Relaxed structures from a DFT study of RuO adsorbed on Ru/Si-terminated CsCl-type RuSi(110)

They can include metastable forms and reference structures, such as a clean host or a free molecule. Learned potentials proposed many of the starting structures, and made any amorphous part.

A slab (ORu33Si32), relaxed in rev-vdW-DF2 with the first 32 atoms held:
66
Lattice="10.1525 0 0 -3.3842 9.5719 0 0 0 22.5" pbc="T T F"
Ru 0.846 1.196 6
Si 3.384 1.196 6
Ru 5.922 1.196 6
Si 8.46 1.196 6
Si 0 3.59 6
Ru 2.538 3.59 6
Si 5.076 3.59 6
Ru 7.614 3.59 6
Ru -0.846 5.982 6
Si 1.692 5.982 6
Ru 4.23 5.982 6
Si 6.768 5.982 6
Si -1.692 8.375 6
Ru 0.846 8.375 6
Si 3.384 8.375 6
Ru 5.922 8.375 6
Si 0 0 8.072
Ru 2.538 0 8.072
Si 5.076 0 8.072
Ru 7.614 0 8.072
Ru -0.846 2.393 8.072
Si 1.692 2.393 8.072
Ru 4.23 2.393 8.072
Si 6.768 2.393 8.072
Si -1.692 4.786 8.072
Ru 0.846 4.786 8.072
Si 3.384 4.786 8.072
Ru 5.922 4.786 8.072
Ru -2.538 7.179 8.072
Si 0 7.179 8.072
Ru 2.538 7.179 8.072
Si 5.076 7.179 8.072
Ru 0.839 1.202 10.085
Ru 5.927 1.193 10.074
Ru 2.544 3.583 10.103
Ru 7.611 3.592 10.1
Ru -0.841 5.979 10.074
Ru 4.213 5.995 10.105
Ru 0.844 8.377 10.082
Ru 5.931 8.372 10.103
Si 3.38 1.191 10.166
Si 8.458 1.2 10.176
Si -0.004 3.59 10.176
Si 5.083 3.591 10.198
Si 1.694 5.989 10.199
Si 6.769 5.975 10.198
Si -1.689 8.381 10.166
Si 3.378 8.371 10.199
Ru 2.519 0.013 12.115
Ru 7.623 0.03 12.117
Ru 4.254 2.311 12.119
Ru -0.842 2.39 12.125
Ru 0.82 4.768 12.117
Ru 5.895 4.805 12.143
Ru -2.453 7.183 12.119
Ru 2.499 7.206 12.191
Si 0.024 0.03 12.298
Si 1.672 2.36 12.298
Si 6.767 2.444 12.264
Si 3.295 4.512 12.306
Si 8.412 4.77 12.264
Si 0.05 7.204 12.26
Si 5.305 7.354 12.305
Si 1.685 9.516 12.261
Ru 4.006 6.141 13.835
O 4.021 6.13 15.524

A slab (ORu33Si32), relaxed in rev-vdW-DF2 with the first 32 atoms held:
66
Lattice="10.1525 0 0 -3.3842 9.5719 0 0 0 22.5" pbc="T T F"
Ru 0.846 1.196 6
Si 3.384 1.196 6
Ru 5.922 1.196 6
Si 8.46 1.196 6
Si 0 3.59 6
Ru 2.538 3.59 6
Si 5.076 3.59 6
Ru 7.614 3.59 6
Ru -0.846 5.982 6
Si 1.692 5.982 6
Ru 4.23 5.982 6
Si 6.768 5.982 6
Si -1.692 8.375 6
Ru 0.846 8.375 6
Si 3.384 8.375 6
Ru 5.922 8.375 6
Si 0 0 8.072
Ru 2.538 0 8.072
Si 5.076 0 8.072
Ru 7.614 0 8.072
Ru -0.846 2.393 8.072
Si 1.692 2.393 8.072
Ru 4.23 2.393 8.072
Si 6.768 2.393 8.072
Si -1.692 4.786 8.072
Ru 0.846 4.786 8.072
Si 3.384 4.786 8.072
Ru 5.922 4.786 8.072
Ru -2.538 7.179 8.072
Si 0 7.179 8.072
Ru 2.538 7.179 8.072
Si 5.076 7.179 8.072
Ru 4.245 5.958 10.047
Ru 0.88 1.211 10.074
Ru 5.916 1.202 10.078
Si 8.457 1.201 10.145
Ru 2.53 3.612 10.112
Ru 7.627 3.598 10.062
Ru -0.861 6.016 10.07
Ru 0.876 8.375 10.104
Ru 5.932 8.425 10.062
Si 3.389 1.207 10.178
Si -0.004 3.576 10.151
Si 5.085 3.589 10.213
Si 1.704 5.995 10.202
Si 6.75 6.032 10.192
Si 3.416 8.339 10.249
Si -1.692 8.383 10.182
Ru 2.562 0.006 12.121
Ru 7.594 0.082 12.135
Ru -0.827 2.351 12.095
Ru 4.218 2.374 12.142
Ru 0.698 4.786 12.107
Ru 7.573 7.225 12.135
Si 8.411 4.729 12.247
Ru 6.031 4.774 12.172
Ru 2.556 7.128 12.17
Si 0.03 7.199 12.233
Si 1.697 9.521 12.249
Si 0.009 0 12.262
Si 1.649 2.352 12.319
Si 6.769 2.453 12.253
Si 3.033 4.572 12.387
Si 5.213 7.695 13.052
Ru 4.522 5.582 13.773
O 4.949 7.283 14.654

A slab (ORu33Si32), relaxed in rev-vdW-DF2 with the first 32 atoms held:
66
Lattice="10.1525 0 0 -3.3842 9.5719 0 0 0 22.5" pbc="T T F"
Ru 0.846 1.196 6
Si 3.384 1.196 6
Ru 5.922 1.196 6
Si 8.46 1.196 6
Si 0 3.59 6
Ru 2.538 3.59 6
Si 5.076 3.59 6
Ru 7.614 3.59 6
Ru -0.846 5.982 6
Si 1.692 5.982 6
Ru 4.23 5.982 6
Si 6.768 5.982 6
Si -1.692 8.375 6
Ru 0.846 8.375 6
Si 3.384 8.375 6
Ru 5.922 8.375 6
Si 0 0 8.072
Ru 2.538 0 8.072
Si 5.076 0 8.072
Ru 7.614 0 8.072
Ru -0.846 2.393 8.072
Si 1.692 2.393 8.072
Ru 4.23 2.393 8.072
Si 6.768 2.393 8.072
Si -1.692 4.786 8.072
Ru 0.846 4.786 8.072
Si 3.384 4.786 8.072
Ru 5.922 4.786 8.072
Ru -2.538 7.179 8.072
Si 0 7.179 8.072
Ru 2.538 7.179 8.072
Si 5.076 7.179 8.072
Ru 0.851 1.193 10.074
Ru 5.905 1.208 10.104
Ru 2.536 3.591 10.082
Ru 7.623 3.586 10.103
Ru -0.853 5.987 10.085
Ru 4.235 5.979 10.074
Ru 0.852 8.368 10.103
Ru 5.919 8.378 10.1
Si 3.386 1.203 10.199
Si 8.461 1.189 10.197
Si 0.003 3.595 10.166
Si 5.07 3.586 10.2
Si 1.688 5.977 10.166
Si 6.766 5.986 10.177
Si -1.696 8.376 10.177
Si 3.392 8.377 10.197
Ru 7.586 0.02 12.143
Ru -0.761 2.397 12.119
Ru 0.827 4.8 12.115
Ru 5.931 4.817 12.117
Ru 2.562 7.098 12.119
Ru -2.534 7.176 12.126
Ru -0.872 9.554 12.117
Ru 4.191 2.42 12.19
Si 1.742 2.418 12.261
Si 6.997 2.569 12.306
Si 3.377 4.73 12.261
Si -1.667 4.816 12.298
Si -0.02 7.146 12.298
Si 5.075 7.23 12.264
Si 1.603 9.299 12.306
Si 6.72 9.556 12.264
Ru 5.698 1.356 13.835
O 5.713 1.347 15.523

A slab (ORu33Si32, net moment 0.6 μB), relaxed in rev-vdW-DF2 with the first 32 atoms held:
66
Lattice="10.1525 0 0 -3.3842 9.5719 0 0 0 22.5" pbc="T T F"
Ru 0.846 1.196 6
Si 3.384 1.196 6
Ru 5.922 1.196 6
Si 8.46 1.196 6
Si 0 3.59 6
Ru 2.538 3.59 6
Si 5.076 3.59 6
Ru 7.614 3.59 6
Ru -0.846 5.982 6
Si 1.692 5.982 6
Ru 4.23 5.982 6
Si 6.768 5.982 6
Si -1.692 8.375 6
Ru 0.846 8.375 6
Si 3.384 8.375 6
Ru 5.922 8.375 6
Si 0 0 8.072
Ru 2.538 0 8.072
Si 5.076 0 8.072
Ru 7.614 0 8.072
Ru -0.846 2.393 8.072
Si 1.692 2.393 8.072
Ru 4.23 2.393 8.072
Si 6.768 2.393 8.072
Si -1.692 4.786 8.072
Ru 0.846 4.786 8.072
Si 3.384 4.786 8.072
Ru 5.922 4.786 8.072
Ru -2.538 7.179 8.072
Si 0 7.179 8.072
Ru 2.538 7.179 8.072
Si 5.076 7.179 8.072
Ru 0.852 1.188 10.092
Ru 5.941 1.183 10.107
Ru 2.541 3.588 10.074
Ru 7.616 3.584 10.075
Ru -0.835 5.975 10.084
Ru 4.241 5.979 10.092
Ru 0.852 8.376 10.075
Ru 5.873 8.41 10.122
Si 3.387 1.2 10.172
Si 8.47 1.214 10.2
Si 0.011 3.592 10.167
Si 5.074 3.585 10.172
Si 1.694 5.972 10.167
Si 6.766 5.978 10.181
Si -1.689 8.378 10.182
Si 3.371 8.36 10.2
Ru -0.813 2.444 12.115
Ru 4.212 2.406 12.108
Ru 5.941 4.745 12.12
Ru 0.846 4.786 12.117
Ru 2.502 7.131 12.115
Ru 7.597 7.19 12.114
Ru -0.801 9.568 12.121
Si 5.078 0 12.227
Ru 7.542 0.051 12.226
Si 6.768 2.391 12.227
Si 0.163 0.179 12.3
Si 1.716 2.421 12.33
Si 3.367 4.754 12.329
Si -1.678 4.856 12.278
Si 4.963 6.967 12.301
Si -0.061 7.143 12.278
Ru 5.924 8.377 13.883
O 4.449 9.412 14.181
